Relaxed structures from a DFT study of a free-standing (110) film of 8 cation layers cut from polar orthorhombic (Pca21) ZrO2; polar axis c, at +3% biaxial strain, bare

They can include metastable forms, forms that only their symmetry keeps from distorting, and reference structures, such as a clean host or a free molecule. Many lattices were held, and may come from another functional. Learned potentials proposed many of the starting structures, and made any amorphous part.

A bulk crystal (ZrO2), relaxed in r2SCAN+rVV10 with the lattice of the film's plane held:
{"group": "P2_1", "cell": {"a": 5.075, "b": 5.237, "c": 5.326, "beta": 92.71}, "sites": [["O", "2a", 0.058, 0.5949, 0.1389], ["O", "2a", 0.06, 0.0986, 0.3611], ["O", "2a", 0.4692, 0.5, 0.7784], ["O", "2a", 0.4695, 0.0012, 0.7196], ["Zr", "2a", 0.2607, 0.7481, 0.4705], ["Zr", "2a", 0.2688, 0.2552, 0.0303]]}

A film (32 O and 16 Zr atoms), relaxed in r2SCAN+rVV10:
48
Lattice="5.2372 0 0 0 7.529 0 0 0 26.9" pbc="T T F"
O 3.002 0.959 7.003
O 0.12 5.457 7.013
O 2.588 5.623 7.262
O 0.458 1.92 7.525
Zr 1.311 3.863 7.473
Zr 1.462 7.339 7.486
O 3.163 3.434 8.296
Zr 3.95 1.576 8.697
Zr 3.993 5.506 8.721
O 0.011 7.241 9.018
O 0.497 4.223 9.213
O 2.624 7.368 9.209
O 0.011 1.862 10.526
O 3.166 4.931 10.547
O 2.605 2.056 10.737
Zr 1.288 0.154 10.868
Zr 1.371 3.746 11.028
O 0.553 5.821 11.379
O 3.174 7.363 11.911
Zr 3.964 1.87 12.33
Zr 3.936 5.538 12.437
O 0.014 3.583 12.607
O 0.519 0.703 12.756
O 2.641 3.809 12.776
O 3.135 1.365 14.145
O 0.022 5.791 14.125
O 2.632 6.016 14.292
Zr 1.316 4.059 14.463
Zr 1.344 0.196 14.572
O 0.552 2.236 14.987
O 3.172 3.778 15.519
Zr 3.987 5.855 15.872
Zr 3.904 1.917 16.032
O 5.22 0.015 16.164
O 2.626 0.209 16.376
O 0.548 4.671 16.353
O 0.002 2.238 17.692
O 3.116 5.376 17.688
O 2.626 2.362 17.883
Zr 1.328 0.5 18.206
Zr 1.371 4.099 18.179
O 0.542 6.168 18.603
O 3.076 0.153 19.373
Zr 4.076 2.268 19.415
Zr 3.928 5.739 19.428
O 5.205 3.981 19.639
O 0.38 1.116 19.897
O 2.738 4.146 19.89
